Relaxed structures: Pnnm RuP2(010) on P41212 SiO2(101)

3 cells of RuP2(010) on 1 of SiO2(101), with [100] along [010]; the film is strained by −2.4% and −3.0% in the plane and +0.9% along its normal. The learned potential PET-MAD placed the film on the substrate, for up to three pairs of terminations. DFT then relaxed up to 6 Å on each side of the interface, with the rest of the substrate held and the rest of the film rigid, and the same atoms of each slab alone.

The interface (40 O, 48 P, 24 Ru and 20 Si atoms), relaxed in r2SCAN+rVV10:
132
Lattice="4.9536 0 0 0 8.4577 0 0 0 57.6" pbc="T T F"
O 3.907 5.023 7.132
Si 4.208 5.911 8.347
O 3.921 7.579 8.285
O 0.823 5.942 8.887
O 2.117 0.856 9.097
O 4.556 1.629 9.097
Si 1.109 2.041 9.204
Si 3.637 0.254 9.333
O 1.571 3.469 9.55
O 3.326 5.465 9.709
Si 1.78 5.123 9.841
O 3.789 8.297 10.875
O 1.321 5.317 11.367
Si 3.987 0.318 12.413
O 3.653 1.9 12.415
O 0.569 0.077 12.845
O 4.385 4.381 12.948
Si 0.964 4.868 12.855
O 1.908 3.646 13.321
Si 3.441 3.158 13.415
O 3.046 7.95 13.425
O 1.174 6.131 13.834
Si 1.513 7.708 13.859
O 3.779 2.687 14.92
O 1.302 8.242 15.365
Si 3.989 3.22 16.426
O 3.651 4.797 16.45
O 0.569 2.978 16.86
Si 0.964 7.77 16.87
O 4.385 7.282 16.963
O 1.908 6.547 17.336
O 3.046 2.393 17.44
Si 3.441 6.06 17.43
O 1.174 0.575 17.85
Si 1.513 2.152 17.874
O 3.779 5.588 18.935
O 1.302 2.685 19.38
Si 3.989 6.121 20.441
O 3.651 7.698 20.466
Si 0.964 2.213 20.885
O 0.569 5.88 20.875
O 4.385 1.726 20.979
Si 3.441 0.503 21.445
O 1.908 0.991 21.352
O 3.046 5.295 21.455
O 1.193 3.462 21.86
Si 1.502 5.039 21.901
O 3.958 0.126 22.906
O 1.164 5.442 23.437
Si 4.184 0.22 24.487
O 0.786 0.005 24.868
Si 0.901 4.817 24.921
O 3.276 7.441 25.017
O 3.685 1.649 25.058
O 1.884 3.566 25.199
O 4.374 4.219 25.17
Si 3.336 3.09 25.723
Si 1.822 7.544 25.71
O 1.14 6.09 25.908
O 2.155 8.356 27.082
P 3.341 2.87 28.002
P 3.211 5.4 28.098
P 3.162 8.333 28.375
Ru 4.862 1.305 28.962
Ru 4.855 6.922 29.014
Ru 0 4.138 29.074
P 1.663 2.694 29.613
P 1.691 5.528 29.708
P 1.548 8.346 29.8
P 4.155 1.309 31.111
P 4.148 6.935 31.136
P 4.186 4.135 31.152
Ru 2.5 2.713 31.865
Ru 2.476 5.539 31.918
Ru 2.458 8.357 31.917
P 0.785 1.328 32.653
P 0.806 4.117 32.678
P 0.786 6.94 32.67
P 3.255 2.72 34.11
P 3.255 5.54 34.11
P 3.255 8.359 34.11
Ru 4.945 1.306 34.873
Ru 4.945 4.125 34.873
Ru 4.945 6.945 34.873
P 1.682 2.718 35.642
P 1.682 5.537 35.642
P 1.682 8.356 35.642
P 4.159 1.311 37.081
P 4.159 4.13 37.081
P 4.159 6.949 37.081
Ru 2.469 2.717 37.848
Ru 2.469 5.536 37.848
Ru 2.469 8.355 37.848
P 0.778 1.31 38.611
P 0.778 4.129 38.611
P 0.778 6.948 38.611
P 3.255 2.72 40.057
P 3.255 5.54 40.057
P 3.255 8.359 40.057
Ru 4.945 1.306 40.82
Ru 4.945 4.125 40.82
Ru 4.945 6.945 40.82
P 1.682 2.718 41.588
P 1.682 5.537 41.588
P 1.682 8.356 41.588
P 4.159 1.311 43.027
P 4.159 4.13 43.027
P 4.159 6.949 43.027
Ru 2.469 2.717 43.794
Ru 2.469 5.536 43.794
Ru 2.469 8.355 43.794
P 0.778 1.31 44.557
P 0.778 4.129 44.557
P 0.778 6.948 44.557
P 3.256 2.723 46.016
P 3.256 5.542 46.016
P 3.256 8.361 46.016
Ru 4.94 1.312 46.753
Ru 4.94 4.131 46.753
Ru 4.94 6.95 46.753
P 1.665 2.721 47.555
P 1.665 5.541 47.555
P 1.665 8.36 47.555
P 4.132 1.311 48.959
P 4.132 4.13 48.959
P 4.132 6.949 48.959
Ru 2.437 2.716 49.648
Ru 2.437 5.535 49.648
Ru 2.437 8.354 49.648
P 0.723 1.316 50.509
P 0.723 4.135 50.509
P 0.723 6.954 50.509

The strained slab of Pnnm RuP2(010) alone (48 P and 24 Ru atoms), relaxed in r2SCAN+rVV10:
72
Lattice="4.9536 0 0 0 8.4577 0 0 0 35.84" pbc="T T F"
P 3.2 2.722 6.681
P 3.2 5.541 6.681
P 3.2 8.36 6.681
Ru 4.887 1.312 7.636
Ru 4.887 4.131 7.636
Ru 4.887 6.95 7.636
P 1.682 2.722 8.267
P 1.682 5.541 8.267
P 1.682 8.36 8.267
P 4.162 1.312 9.716
P 4.162 4.132 9.716
P 4.162 6.951 9.716
Ru 2.479 2.722 10.495
Ru 2.479 5.542 10.495
Ru 2.479 8.361 10.495
P 0.796 1.312 11.252
P 0.796 4.131 11.252
P 0.796 6.95 11.252
P 3.257 2.725 12.701
P 3.257 5.544 12.701
P 3.257 8.363 12.701
Ru 4.947 1.31 13.464
Ru 4.947 4.13 13.464
Ru 4.947 6.949 13.464
P 1.684 2.722 14.232
P 1.684 5.541 14.232
P 1.684 8.361 14.232
P 4.161 1.315 15.671
P 4.161 4.135 15.671
P 4.161 6.954 15.671
Ru 2.471 2.721 16.438
Ru 2.471 5.541 16.438
Ru 2.471 8.36 16.438
P 0.78 1.314 17.202
P 0.78 4.133 17.202
P 0.78 6.952 17.202
P 3.257 2.725 18.647
P 3.257 5.544 18.647
P 3.257 8.363 18.647
Ru 4.947 1.31 19.41
Ru 4.947 4.13 19.41
Ru 4.947 6.949 19.41
P 1.684 2.722 20.178
P 1.684 5.541 20.178
P 1.684 8.361 20.178
P 4.161 1.315 21.617
P 4.161 4.135 21.617
P 4.161 6.954 21.617
Ru 2.471 2.721 22.384
Ru 2.471 5.541 22.384
Ru 2.471 8.36 22.384
P 0.78 1.314 23.148
P 0.78 4.133 23.148
P 0.78 6.952 23.148
P 3.258 2.727 24.606
P 3.258 5.547 24.606
P 3.258 8.366 24.606
Ru 4.942 1.316 25.343
Ru 4.942 4.136 25.343
Ru 4.942 6.955 25.343
P 1.667 2.726 26.146
P 1.667 5.545 26.146
P 1.667 8.364 26.146
P 4.134 1.315 27.55
P 4.134 4.135 27.55
P 4.134 6.954 27.55
Ru 2.439 2.72 28.238
Ru 2.439 5.539 28.238
Ru 2.439 8.359 28.238
P 0.725 1.32 29.1
P 0.725 4.139 29.1
P 0.725 6.959 29.1
